Relaxed structures from a DFT study of the I2 stacking fault on (0001) in a random hcp Ru0.833Pt0.167 alloy

They can include metastable forms and reference structures, such as a clean host or a free molecule. Learned potentials proposed many of the starting structures, and made any amorphous part.

The alloy (Pt12Ru60), relaxed in r2SCAN:
72
Lattice="8.1581 -4.7101 0 0 9.4202 0 -1.3597 -0.785 12.9965" pbc="T T T"
Ru 2.684 4.725 1.024
Ru 5.393 4.739 1.046
Ru 4.087 -2.332 1.108
Ru 6.785 -2.311 1.098
Ru 5.43 -0.061 1.142
Pt 0.017 0.027 1.073
Ru 2.741 -0.005 1.13
Pt 6.807 2.341 1.089
Ru 1.37 2.393 1.056
Ru 4.023 2.359 1.072
Ru -0.003 4.675 1.109
Ru 1.423 7.064 1.091
Ru 4.098 0.769 3.23
Pt 2.697 3.123 3.212
Ru 1.312 5.514 3.245
Pt 4.087 5.51 3.236
Ru 6.81 -3.922 3.277
Ru 2.709 -1.565 3.265
Ru 5.449 -1.565 3.261
Ru 1.341 0.769 3.275
Ru 6.799 0.775 3.268
Ru -0.02 3.136 3.266
Ru 5.475 3.142 3.263
Ru -0.008 7.845 3.289
Ru 2.715 -0.018 5.336
Ru 6.792 -2.351 5.39
Ru 4.096 -2.329 5.432
Ru -0.014 -0.013 5.381
Ru 5.469 -0.033 5.383
Ru 1.31 2.342 5.403
Pt 4.104 2.347 5.407
Ru 6.818 2.346 5.414
Ru -0.031 4.701 5.389
Pt 2.692 4.743 5.446
Ru 5.467 4.725 5.425
Ru 1.339 7.083 5.392
Ru 6.771 -3.915 7.532
Ru 2.725 -1.6 7.52
Pt 1.351 0.778 7.531
Ru -0.024 7.823 7.509
Ru 5.46 -1.587 7.558
Pt 4.112 0.769 7.569
Ru 6.826 0.778 7.553
Ru -0.015 3.156 7.562
Ru 2.713 3.175 7.618
Ru 5.459 3.173 7.587
Ru 1.337 5.495 7.56
Ru 4.099 5.503 7.588
Ru 4.112 -2.353 9.682
Ru 6.789 -2.345 9.687
Pt -0.017 0.008 9.733
Ru 2.748 0.013 9.722
Ru 5.469 -0.021 9.722
Ru 6.774 2.331 9.703
Ru 1.371 2.373 9.717
Ru 4.084 2.376 9.704
Ru 0 4.696 9.69
Ru 2.723 4.714 9.706
Ru 5.429 4.724 9.697
Pt 1.363 7.058 9.702
Ru 6.851 0.747 11.822
Ru 0.011 3.154 11.845
Ru 5.428 3.206 11.816
Ru 4.118 5.45 11.849
Ru 6.765 -3.899 11.882
Pt 2.724 -1.595 11.909
Ru 5.518 -1.606 11.857
Ru 1.344 0.816 11.883
Pt 4.085 0.801 11.874
Ru 2.711 3.19 11.859
Ru 1.323 5.419 11.9
Ru -0.058 7.808 11.902

The alloy (Pt12Ru60), relaxed in r2SCAN:
72
Lattice="8.1581 -4.7101 0 0 9.4202 0 0 -1.57 12.9942" pbc="T T T"
Ru 6.743 -3.879 1.002
Ru 8.124 -1.54 1.009
Ru 2.756 3.184 0.994
Ru 5.411 3.176 1.001
Ru 1.407 5.432 1.033
Ru 4.062 5.479 0.982
Ru 2.746 -1.624 1.053
Ru 5.477 -1.571 1.069
Ru 6.806 0.725 1.05
Pt 1.37 0.813 1.053
Ru 4.112 0.771 1.077
Pt 8.132 3.104 1.051
Ru 6.833 -2.308 3.247
Ru 5.455 -0.081 3.233
Pt 4.043 2.329 3.184
Pt 5.47 4.747 3.216
Ru 2.618 4.765 3.235
Ru 4.046 -2.306 3.286
Ru 0.023 0.002 3.317
Ru 2.708 -0.044 3.271
Ru 8.146 -0.002 3.262
Ru 1.308 2.374 3.309
Ru 6.871 2.351 3.273
Ru 1.383 7.072 3.271
Ru 8.153 -3.136 5.415
Ru 1.351 -0.794 5.408
Ru 4.076 -0.802 5.372
Ru 6.82 -0.813 5.413
Ru 2.683 1.557 5.415
Pt 5.455 1.565 5.398
Ru 1.344 3.922 5.415
Ru 6.818 3.943 5.42
Pt 4.064 3.957 5.431
Ru 0.012 6.273 5.427
Ru 2.708 6.287 5.405
Ru 5.456 -3.119 5.454
Ru 8.117 -4.703 7.547
Ru 4.086 -2.389 7.543
Pt 2.707 0.002 7.548
Ru 0.029 4.7 7.549
Ru 1.337 7.037 7.502
Ru 6.819 -2.373 7.557
Pt 5.475 -0.007 7.591
Ru 1.345 2.373 7.564
Ru 4.065 2.391 7.617
Ru 6.816 2.39 7.592
Ru 2.697 4.696 7.568
Ru 5.456 4.71 7.597
Ru 5.477 -3.141 9.702
Ru 8.151 -3.121 9.711
Pt 1.333 -0.777 9.73
Ru 4.107 -0.771 9.722
Ru 6.831 -0.809 9.732
Ru 8.128 1.547 9.716
Ru 5.44 1.604 9.714
Ru 1.349 3.902 9.719
Ru 4.084 3.919 9.732
Ru 6.782 3.934 9.717
Pt 2.714 6.258 9.686
Ru 2.732 1.601 9.755
Ru 6.81 2.388 11.849
Ru 0.021 4.689 11.828
Ru 5.451 4.697 11.84
Ru 8.131 -4.703 11.889
Pt 4.075 -2.373 11.892
Ru 6.827 -2.372 11.859
Ru 2.705 0.017 11.856
Pt 5.464 0.021 11.88
Ru 1.357 2.361 11.858
Ru 4.071 2.376 11.855
Ru 2.695 4.686 11.899
Ru 1.337 7.05 11.871

The alloy (Pt12Ru60), relaxed in r2SCAN:
72
Lattice="8.1581 -4.7101 0 0 9.4202 0 1.3597 -0.785 12.9924" pbc="T T T"
Ru 6.771 -3.902 1.031
Ru 5.449 -1.568 1.033
Ru 8.15 -1.561 1.023
Pt 1.37 0.798 1.035
Ru 6.803 0.754 1.045
Pt 8.141 3.117 1.028
Ru 2.734 3.157 0.998
Ru 5.423 3.162 1.035
Ru 1.371 5.469 1.04
Ru 4.074 5.494 0.99
Ru 2.739 7.817 1.04
Ru 4.088 0.788 1.084
Pt 5.446 -3.089 3.198
Ru 8.177 -3.13 3.221
Ru 4.057 -0.728 3.194
Ru 6.821 -0.727 3.212
Ru 2.72 1.538 3.213
Ru 5.439 1.541 3.168
Ru 8.175 1.527 3.171
Ru 1.304 3.938 3.179
Pt 4.041 3.896 3.212
Ru 6.847 3.921 3.181
Ru 2.653 6.315 3.196
Ru 1.371 -0.791 3.273
Ru 8.213 -4.66 5.423
Ru 5.42 -0.081 5.354
Ru 8.214 -0.059 5.389
Ru 2.689 -0.035 5.388
Ru 4.025 2.322 5.403
Ru 1.347 2.364 5.441
Pt 6.811 2.353 5.376
Ru 2.668 4.717 5.45
Pt 5.439 4.731 5.421
Ru 1.419 7.066 5.427
Ru 4.027 7.084 5.45
Ru 6.861 -2.316 5.453
Ru 2.694 7.837 7.546
Ru 6.806 -3.928 7.597
Ru 5.441 -1.595 7.562
Ru 8.178 -1.582 7.587
Ru 1.328 0.784 7.574
Pt 4.075 0.793 7.556
Pt 6.828 0.785 7.577
Ru 2.719 3.154 7.583
Ru 5.436 3.177 7.621
Ru 8.167 3.168 7.605
Ru 1.374 5.482 7.589
Ru 4.06 5.482 7.572
Ru 6.837 -2.36 9.695
Pt 2.696 0.011 9.748
Ru 5.48 0.009 9.737
Ru 8.18 -0.025 9.727
Ru 1.358 2.375 9.715
Ru 6.79 2.382 9.727
Ru 2.708 4.683 9.724
Ru 5.446 4.694 9.736
Ru 8.139 4.72 9.721
Ru 1.325 7.041 9.722
Pt 4.078 7.037 9.71
Ru 4.096 2.398 9.758
Ru 8.161 3.181 11.844
Ru 1.389 5.467 11.85
Pt 5.439 -1.582 11.895
Ru 8.191 -1.592 11.888
Ru 1.322 0.793 11.889
Ru 4.069 0.818 11.863
Pt 6.83 0.818 11.886
Ru 2.712 3.141 11.882
Ru 5.432 3.168 11.883
Ru 4.063 5.453 11.902
Ru 6.807 5.484 11.863
Ru 2.693 7.829 11.886

The alloy (Pt12Ru60), relaxed in r2SCAN:
72
Lattice="8.1581 -4.7101 0 0 9.4202 0 -1.3597 0.785 12.9939" pbc="T T T"
Ru 6.775 -3.905 1.023
Ru 5.464 -1.565 1.049
Pt 1.376 0.802 1.049
Ru 2.729 3.161 0.997
Ru 5.426 3.158 1.041
Ru 4.072 5.49 0.988
Pt -0.02 7.821 1.041
Ru 6.8 0.743 1.08
Ru 4.093 0.794 1.121
Ru -0.012 3.159 1.057
Ru 1.362 5.466 1.06
Ru 2.736 7.819 1.076
Pt 5.444 -3.12 3.195
Ru 4.076 -0.781 3.193
Ru 6.807 -0.774 3.199
Ru 0.014 1.567 3.21
Ru 2.719 1.562 3.222
Ru 5.464 1.553 3.178
Ru 1.346 3.922 3.189
Pt 4.061 3.911 3.188
Ru 6.825 3.925 3.207
Ru -0.002 6.259 3.204
Ru 2.685 6.293 3.177
Ru 1.358 8.624 3.229
Ru 2.689 -1.518 5.328
Ru 4.06 0.719 5.337
Ru 1.388 0.76 5.321
Ru 2.637 3.112 5.335
Ru -0.012 3.163 5.301
Ru 6.904 -3.913 5.388
Ru 5.479 -1.487 5.388
Ru 6.825 0.734 5.351
Pt 5.491 3.125 5.385
Ru 1.306 5.496 5.352
Pt 4.05 5.531 5.422
Ru 0.068 7.863 5.357
Pt 1.34 2.368 7.535
Ru 1.337 7.038 7.545
Ru -0.079 9.358 7.518
Ru 4.09 -2.352 7.638
Ru 6.708 -2.357 7.559
Ru 2.747 -0.045 7.565
Ru 5.462 -0.05 7.573
Ru 6.846 2.324 7.621
Pt 4.099 2.362 7.571
Ru -0.011 4.76 7.608
Ru 2.709 4.781 7.611
Ru 5.453 4.771 7.643
Ru 4.105 -0.776 9.723
Ru 6.793 -0.772 9.744
Pt -0.016 1.575 9.738
Ru 2.747 1.588 9.728
Ru 4.068 3.947 9.741
Ru 6.771 3.904 9.735
Pt 1.363 8.617 9.717
Ru 5.423 -3.121 9.752
Ru 5.456 1.556 9.752
Ru 1.369 3.956 9.752
Ru -0.001 6.258 9.751
Ru 2.718 6.268 9.763
Ru 6.774 -2.346 11.889
Pt 2.716 -0.003 11.923
Ru 5.478 -0.02 11.877
Ru 6.82 2.327 11.86
Ru 1.345 2.38 11.882
Pt 4.101 2.377 11.904
Ru -0.007 4.709 11.887
Ru 2.708 4.732 11.883
Ru 5.439 4.74 11.857
Ru 1.336 7.036 11.908
Ru 4.078 7.062 11.878
Ru -0.03 9.403 11.888

The alloy (Pt12Ru60), relaxed in r2SCAN:
72
Lattice="8.1581 -4.7101 0 0 9.4202 0 0 1.57 12.9933" pbc="T T T"
Ru 2.721 3.15 1.008
Ru 5.437 3.16 1.047
Ru 4.064 5.498 1.002
Ru 6.78 5.515 1.011
Ru 8.141 -1.552 1.059
Ru 5.453 -1.549 1.057
Ru 6.803 0.748 1.068
Pt 1.368 0.801 1.063
Ru 4.087 0.788 1.123
Pt 8.155 3.115 1.067
Ru 1.363 5.47 1.055
Ru 2.739 7.831 1.096
Ru 4.072 -0.779 3.211
Ru 6.823 -0.771 3.223
Ru 5.461 1.544 3.186
Ru 8.147 1.544 3.24
Ru 0.019 1.575 3.239
Ru 2.702 1.553 3.243
Ru 1.34 3.921 3.207
Pt 4.051 3.905 3.167
Ru 6.83 3.927 3.221
Ru 2.672 6.302 3.193
Pt 5.453 6.304 3.185
Ru 1.362 8.631 3.27
Ru 8.153 -1.57 5.348
Ru 1.351 0.768 5.348
Ru 4.078 0.764 5.318
Ru 6.816 0.756 5.337
Ru 1.34 5.492 5.342
Ru 5.456 -1.545 5.374
Ru 2.683 3.123 5.368
Pt 5.458 3.127 5.373
Pt 4.063 5.525 5.395
Ru 6.821 5.51 5.371
Ru 0.02 7.838 5.362
Ru 2.707 7.867 5.353
Ru 8.101 -3.161 7.486
Ru 4.094 -0.849 7.478
Ru 6.822 -0.838 7.539
Pt 2.718 1.571 7.516
Ru 1.342 3.978 7.462
Ru 6.864 3.982 7.537
Ru 0.056 6.28 7.515
Ru 2.675 6.288 7.545
Ru 5.486 6.291 7.547
Ru 1.329 8.587 7.514
Pt 5.469 1.536 7.557
Ru 4.032 3.964 7.597
Ru 6.735 -2.342 9.741
Pt 2.718 -0.051 9.717
Ru 5.515 -0.03 9.732
Pt 1.322 2.39 9.732
Ru 4.117 2.457 9.718
Ru 8.102 4.674 9.738
Ru 2.762 4.758 9.743
Ru 5.434 4.761 9.731
Ru 1.333 7.008 9.746
Ru 8.122 0.047 9.764
Ru 6.849 2.339 9.753
Ru 4.096 7.02 9.758
Ru 5.439 -1.576 11.9
Ru 8.147 -1.556 11.901
Ru 1.342 0.778 11.891
Pt 4.072 0.776 11.909
Ru 6.825 0.771 11.902
Ru 2.702 3.161 11.881
Pt 5.457 3.16 11.902
Ru 1.352 5.498 11.92
Ru 4.066 5.517 11.91
Ru 6.81 5.522 11.895
Ru 0.018 7.839 11.89
Ru 2.698 7.831 11.92

The alloy (Pt12Ru60), relaxed in r2SCAN:
72
Lattice="8.1581 -4.7101 0 0 9.4202 0 1.3597 0.785 12.9972" pbc="T T T"
Ru 2.734 3.149 1.037
Ru 4.072 5.503 1.025
Ru 6.782 5.517 1.044
Ru 5.459 -1.552 1.076
Ru 8.152 -1.555 1.088
Pt 1.375 0.799 1.057
Ru 4.099 0.786 1.125
Ru 6.797 0.755 1.072
Pt 8.15 3.114 1.064
Ru 5.431 3.15 1.069
Ru 1.362 5.48 1.084
Ru 2.745 7.84 1.097
Ru 8.176 -3.134 3.238
Ru 4.074 -0.774 3.225
Ru 6.823 -0.766 3.22
Ru 5.461 1.543 3.2
Ru 2.707 1.551 3.249
Ru 1.343 3.927 3.209
Pt 4.053 3.907 3.178
Ru 6.841 3.931 3.234
Ru 2.667 6.307 3.198
Pt 5.458 6.308 3.209
Ru 8.155 1.544 3.251
Ru 1.36 8.632 3.262
Ru 4.073 0.762 5.319
Ru 8.152 -1.569 5.374
Ru 5.456 -1.538 5.397
Ru 1.348 0.773 5.353
Ru 6.826 0.751 5.35
Ru 2.671 3.121 5.371
Pt 5.464 3.131 5.368
Ru 8.186 3.129 5.367
Ru 1.331 5.484 5.378
Pt 4.054 5.528 5.397
Ru 6.832 5.516 5.4
Ru 2.702 7.871 5.373
Ru 8.134 -3.135 7.497
Ru 4.075 -0.815 7.494
Ru 6.812 -0.806 7.521
Pt 2.71 1.562 7.527
Pt 5.462 1.559 7.543
Ru 8.179 1.561 7.528
Ru 1.34 3.931 7.503
Ru 6.812 3.952 7.532
Ru 2.695 6.275 7.51
Ru 5.448 6.287 7.542
Ru 1.341 8.613 7.49
Ru 4.067 3.957 7.567
Ru 5.484 -1.58 9.64
Ru 8.115 3.109 9.629
Ru 8.132 -1.524 9.68
Ru 6.845 0.742 9.656
Pt 1.315 0.793 9.717
Ru 4.113 0.779 9.744
Ru 2.739 3.213 9.698
Ru 5.404 3.185 9.683
Ru 4.101 5.448 9.674
Ru 1.32 5.47 9.682
Ru 6.742 5.484 9.693
Pt 2.725 7.827 9.705
Ru 6.83 -2.393 11.912
Ru 2.749 0.01 11.866
Pt 5.437 -0.022 11.894
Ru 8.22 -0.03 11.903
Ru 1.326 2.389 11.925
Ru 4.037 2.396 11.874
Pt 6.82 2.385 11.89
Ru 2.731 4.714 11.916
Ru 5.419 4.761 11.887
Ru 8.141 4.768 11.921
Ru 1.392 7.006 11.917
Ru 4.054 7.028 11.955

The alloy (Pt12Ru60), relaxed in r2SCAN:
72
Lattice="8.1587 -4.7105 0 0 9.4209 0 -1.3598 -0.7851 12.9964" pbc="T T T"
Ru 2.688 0.088 1.041
Ru 4.121 2.309 1.048
Pt 1.316 7.081 1.041
Ru 4.193 -2.373 1.094
Ru 6.826 -2.385 1.115
Ru -0.025 0.043 1.122
Ru 5.477 0.013 1.131
Ru 1.327 2.323 1.109
Ru 6.749 2.351 1.114
Ru -0.027 4.673 1.127
Pt 2.733 4.684 1.076
Ru 5.472 4.722 1.097
Pt 2.711 -1.584 3.209
Ru 5.48 -1.573 3.233
Pt 4.089 0.794 3.249
Ru 4.106 5.475 3.234
Ru -0.044 7.862 3.247
Ru 6.797 -3.93 3.274
Ru 1.328 0.799 3.257
Ru 6.81 0.787 3.26
Ru -0.003 3.137 3.261
Ru 2.718 3.138 3.274
Ru 5.447 3.163 3.262
Ru 1.339 5.465 3.265
Ru 2.732 4.678 5.343
Pt 4.111 -2.353 5.424
Ru 6.82 -2.357 5.389
Ru -0.017 0.014 5.399
Ru 5.463 0.01 5.423
Ru 1.344 2.352 5.369
Ru 4.102 2.359 5.393
Ru 6.765 2.351 5.39
Ru -0.023 4.68 5.384
Ru 5.451 4.692 5.405
Pt 1.323 7.077 5.408
Ru 2.715 0.037 5.454
Ru 6.798 -3.919 7.527
Ru 1.355 0.773 7.504
Ru -0.045 3.122 7.529
Pt 2.745 3.123 7.53
Ru 2.732 -1.552 7.598
Ru 5.456 -1.558 7.583
Ru 4.106 0.779 7.559
Ru 6.775 0.784 7.551
Ru 5.465 3.145 7.562
Pt 1.348 5.489 7.575
Ru 4.114 5.501 7.574
Ru -0.044 7.868 7.553
Ru 4.089 -2.357 9.66
Ru 6.772 -2.351 9.691
Pt -0.009 -0.011 9.713
Ru 2.752 -0.002 9.675
Ru 5.441 0.006 9.684
Ru 6.782 2.336 9.688
Pt 1.363 2.378 9.718
Ru 4.108 2.353 9.72
Ru -0.03 4.716 9.729
Ru 2.754 4.729 9.748
Ru 5.428 4.714 9.695
Ru 1.353 7.07 9.703
Ru 6.804 0.82 11.833
Ru 4.088 0.859 11.842
Ru 5.441 3.136 11.834
Ru 1.353 5.479 11.795
Ru 6.78 -3.946 11.876
Pt 2.686 -1.571 11.879
Pt 5.455 -1.564 11.895
Ru 1.351 0.811 11.941
Ru -0.005 3.146 11.868
Ru 2.762 3.136 11.879
Ru 4.057 5.423 11.878
Ru -0.032 7.852 11.879

The alloy (Pt12Ru60), relaxed in r2SCAN:
72
Lattice="8.1587 -4.7105 0 0 9.4209 0 0 -1.5702 12.9919" pbc="T T T"
Ru 6.831 -3.918 1.008
Ru 1.33 0.822 1.022
Ru 6.799 0.831 1.007
Ru 4.071 0.87 1.035
Ru 2.688 3.104 1.034
Ru 5.476 3.102 1.045
Ru 8.118 3.12 1.033
Pt 4.088 5.445 1.036
Ru 1.291 5.453 1.024
Pt 2.661 -1.555 1.065
Ru 5.52 -1.594 1.053
Ru 0.008 3.114 1.067
Ru 6.883 -2.359 3.215
Pt 4.085 -2.339 3.211
Pt 5.456 0.034 3.239
Ru 4.062 2.388 3.239
Ru 1.269 7.086 3.231
Ru 0.004 -0.009 3.283
Ru 2.667 0.069 3.285
Ru 1.345 2.36 3.268
Ru 6.83 2.401 3.267
Ru 2.686 4.641 3.258
Ru 5.482 4.63 3.259
Ru 0.051 4.707 3.276
Pt 5.464 -3.138 5.414
Ru 1.349 -0.772 5.412
Ru 6.818 -0.775 5.432
Ru 0.012 1.573 5.429
Ru 2.72 1.569 5.403
Ru 5.459 1.576 5.42
Ru 8.133 1.568 5.416
Ru 1.344 3.9 5.403
Ru 4.092 3.899 5.362
Ru 6.81 3.915 5.43
Pt 2.688 6.29 5.395
Ru 4.082 -0.746 5.453
Ru 0 -0.002 7.533
Ru 2.712 -0.021 7.52
Ru 1.32 2.335 7.535
Pt 4.111 2.341 7.547
Ru 4.087 -2.34 7.611
Ru 6.809 -2.343 7.584
Ru 5.467 -0.009 7.559
Ru 8.134 -0.005 7.563
Ru 6.825 2.355 7.567
Pt 2.71 4.708 7.588
Ru 5.473 4.715 7.59
Ru 1.322 7.076 7.552
Ru 5.448 -3.147 9.662
Ru 8.14 -3.13 9.701
Pt 1.348 -0.803 9.715
Ru 4.118 -0.787 9.682
Ru 6.81 -0.768 9.694
Ru 8.14 1.548 9.723
Pt 2.726 1.588 9.725
Ru 5.476 1.562 9.747
Ru 1.33 3.935 9.739
Ru 6.781 3.928 9.721
Ru 2.71 6.276 9.714
Ru 4.106 3.947 9.768
Ru 6.801 2.353 11.847
Ru 2.7 4.695 11.82
Pt 4.065 -2.353 11.861
Pt 6.819 -2.349 11.871
Ru 0.002 -0.017 11.87
Ru 2.714 0.016 11.909
Ru 5.442 0.025 11.852
Ru 4.089 2.344 11.87
Ru 1.375 2.355 11.875
Ru 0 4.725 11.868
Ru 5.448 4.687 11.861
Ru 1.326 7.059 11.877

The alloy (Pt12Ru60), relaxed in r2SCAN:
72
Lattice="8.1587 -4.7105 0 0 9.4209 0 1.3598 -0.7851 12.9919" pbc="T T T"
Ru 6.821 -3.926 1.022
Ru 8.166 -1.579 1.041
Ru 1.348 0.79 1.036
Ru 4.085 0.823 1.021
Ru 6.803 0.8 1.045
Ru 2.722 3.127 1.032
Ru 5.456 3.13 1.01
Ru 8.134 3.134 1.024
Ru 1.331 5.475 1.022
Pt 4.083 5.487 1.044
Ru 5.476 -1.558 1.056
Pt 2.688 7.857 1.055
Ru 8.172 -3.155 3.14
Pt 4.08 -0.778 3.218
Ru 6.865 -0.807 3.157
Ru 2.668 1.615 3.194
Pt 5.455 1.615 3.218
Ru 8.186 1.564 3.185
Ru 1.362 3.934 3.194
Ru 4.044 3.957 3.23
Ru 6.823 3.988 3.181
Ru 2.646 6.202 3.224
Ru 5.492 6.241 3.181
Ru 1.276 8.661 3.228
Pt 6.82 -2.353 5.391
Ru 2.682 0.048 5.446
Ru 8.167 0.032 5.422
Ru 6.86 2.344 5.426
Ru 1.416 2.352 5.436
Ru 4.027 2.351 5.41
Ru 5.487 4.645 5.351
Ru 2.651 4.652 5.385
Ru 8.191 4.658 5.429
Ru 1.327 7.056 5.408
Pt 4.055 7.065 5.392
Ru 5.46 0.052 5.47
Ru 4.072 0.765 7.543
Ru 6.821 -3.911 7.599
Ru 5.449 -1.56 7.611
Ru 8.163 -1.56 7.592
Ru 1.351 0.783 7.557
Ru 6.828 0.782 7.573
Ru 2.685 3.128 7.573
Pt 5.461 3.127 7.552
Ru 8.177 3.143 7.597
Ru 1.34 5.492 7.586
Pt 4.07 5.498 7.577
Ru 2.691 7.858 7.569
Ru 6.807 -2.364 9.672
Pt 2.707 -0.018 9.731
Ru 5.476 0.002 9.693
Ru 8.169 0.013 9.7
Ru 6.837 2.349 9.745
Ru 1.335 2.364 9.695
Pt 4.085 2.369 9.746
Ru 2.693 4.715 9.743
Ru 8.138 4.712 9.724
Ru 1.341 7.045 9.719
Ru 4.066 7.059 9.73
Ru 5.466 4.727 9.779
Ru 4.055 5.478 11.824
Pt 5.426 -1.566 11.852
Pt 8.183 -1.563 11.869
Ru 1.366 0.771 11.901
Ru 4.078 0.801 11.932
Ru 6.81 0.825 11.868
Ru 2.734 3.135 11.923
Ru 5.452 3.132 11.887
Ru 8.169 3.138 11.885
Ru 1.359 5.511 11.881
Ru 6.814 5.477 11.865
Ru 2.671 7.843 11.886

The alloy (Pt12Ru60), relaxed in r2SCAN:
72
Lattice="8.1587 -4.7105 0 0 9.4209 0 -1.3598 0.7851 12.9912" pbc="T T T"
Ru 6.826 -3.922 1.046
Ru 4.085 0.823 1.014
Ru 5.461 3.133 1.033
Ru 1.328 5.474 1.044
Pt 4.084 5.485 1.046
Pt 2.681 7.854 1.041
Ru 5.486 -1.567 1.071
Ru 1.34 0.799 1.063
Ru 6.816 0.803 1.051
Ru 0.013 3.132 1.081
Ru 2.715 3.127 1.06
Ru -0.034 7.853 1.051
Pt 4.07 -0.79 3.205
Ru 6.84 -0.789 3.18
Ru -0.003 1.569 3.187
Ru 2.695 1.581 3.192
Pt 5.451 1.584 3.207
Ru 1.362 3.919 3.183
Ru 4.077 3.929 3.204
Ru 6.803 3.941 3.185
Ru 2.703 6.244 3.227
Ru 0.014 6.281 3.192
Ru 5.463 6.261 3.2
Ru 1.311 8.646 3.198
Ru 1.333 0.837 5.35
Ru 2.693 3.119 5.312
Ru 0.065 3.162 5.346
Ru 1.336 5.44 5.299
Ru 4.087 5.435 5.32
Ru 6.809 5.455 5.329
Ru -0.068 7.887 5.327
Pt 5.496 -1.581 5.405
Ru 6.872 0.814 5.378
Ru 4.062 0.877 5.41
Ru 5.446 3.171 5.391
Pt 2.68 7.845 5.387
Ru 1.354 2.284 7.532
Pt 2.757 4.702 7.534
Ru -0.031 9.435 7.539
Ru 6.788 -2.366 7.591
Ru 4.135 -2.339 7.637
Ru 2.762 0.046 7.603
Ru 5.418 0.013 7.605
Ru 4.109 2.3 7.592
Ru 6.749 2.349 7.596
Ru -0.096 4.698 7.551
Ru 5.483 4.702 7.586
Pt 1.322 7.07 7.575
Ru 4.078 -0.793 9.7
Ru 6.788 -0.775 9.711
Pt 0 1.556 9.737
Ru 2.746 1.575 9.712
Ru 5.445 1.587 9.734
Pt 1.37 3.938 9.74
Ru 6.783 3.913 9.742
Ru 5.431 6.28 9.748
Ru 1.345 8.626 9.748
Ru 4.106 3.927 9.767
Ru -0.02 6.28 9.75
Ru 2.739 6.29 9.768
Ru 1.345 7.037 11.831
Ru 6.803 -2.369 11.909
Pt 2.706 0.005 11.869
Pt 5.467 0.005 11.878
Ru 4.09 2.396 11.884
Ru 6.805 2.376 11.887
Ru 0.019 4.704 11.919
Ru 2.73 4.703 11.892
Ru 5.449 4.708 11.877
Ru 4.092 7.033 11.875
Ru -0.053 9.421 11.883
Ru 1.351 2.379 11.953

The alloy (Pt12Ru60), relaxed in r2SCAN:
72
Lattice="8.1587 -4.7105 0 0 9.4209 0 0 1.5702 12.9922" pbc="T T T"
Ru 4.081 0.83 1.035
Ru 6.805 0.808 1.049
Ru 5.456 3.132 1.016
Ru 5.484 -1.572 1.088
Ru 1.34 0.809 1.063
Ru 0.025 3.128 1.078
Ru 2.713 3.128 1.064
Ru 8.127 3.142 1.058
Ru 1.323 5.462 1.063
Pt 4.085 5.477 1.059
Ru 6.83 5.499 1.06
Pt 2.675 7.853 1.053
Ru 8.152 -3.146 3.21
Pt 4.067 -0.784 3.187
Ru 6.852 -0.792 3.195
Ru 2.68 1.595 3.204
Pt 5.457 1.592 3.208
Ru 1.365 3.922 3.211
Ru 4.07 3.928 3.237
Ru 6.81 3.947 3.213
Ru 2.695 6.237 3.231
Ru 0.019 6.279 3.209
Ru 5.465 6.251 3.204
Ru 1.307 8.654 3.219
Ru 1.345 0.802 5.342
Ru 0.027 3.136 5.347
Ru 2.71 3.136 5.33
Ru 8.13 3.142 5.341
Ru 1.341 5.466 5.348
Ru 4.091 5.471 5.318
Pt 5.461 -1.576 5.388
Ru 4.077 0.826 5.398
Ru 6.818 0.796 5.353
Ru 5.455 3.15 5.365
Ru 6.809 5.484 5.352
Pt 2.678 7.851 5.378
Ru 8.158 -3.149 7.459
Ru 2.708 1.535 7.48
Ru 5.469 1.537 7.508
Ru 8.128 1.552 7.491
Ru 1.274 3.911 7.479
Pt 4.11 3.885 7.529
Ru 6.839 3.944 7.518
Ru 5.504 6.265 7.548
Ru 6.83 -0.758 7.563
Ru 4.1 -0.695 7.57
Pt 2.709 6.301 7.553
Ru 1.305 8.703 7.566
Ru 2.707 -0.075 9.705
Ru 5.442 -0.045 9.682
Ru 8.119 0.021 9.693
Pt 1.35 2.327 9.723
Ru 4.134 2.333 9.729
Ru 6.811 2.395 9.729
Ru 6.745 -2.349 9.765
Pt 2.724 4.716 9.75
Ru 5.497 4.727 9.751
Ru 8.141 4.65 9.753
Ru 1.309 7.108 9.779
Ru 4.129 7.102 9.778
Ru 5.453 -1.594 11.899
Ru 1.314 0.791 11.908
Pt 4.065 0.787 11.876
Pt 6.831 0.789 11.902
Ru 0.007 3.127 11.919
Ru 2.71 3.152 11.939
Ru 5.444 3.166 11.896
Ru 1.383 5.489 11.925
Ru 4.087 5.487 11.902
Ru 6.809 5.498 11.908
Ru 2.702 7.825 11.855
Ru 0 7.867 11.918
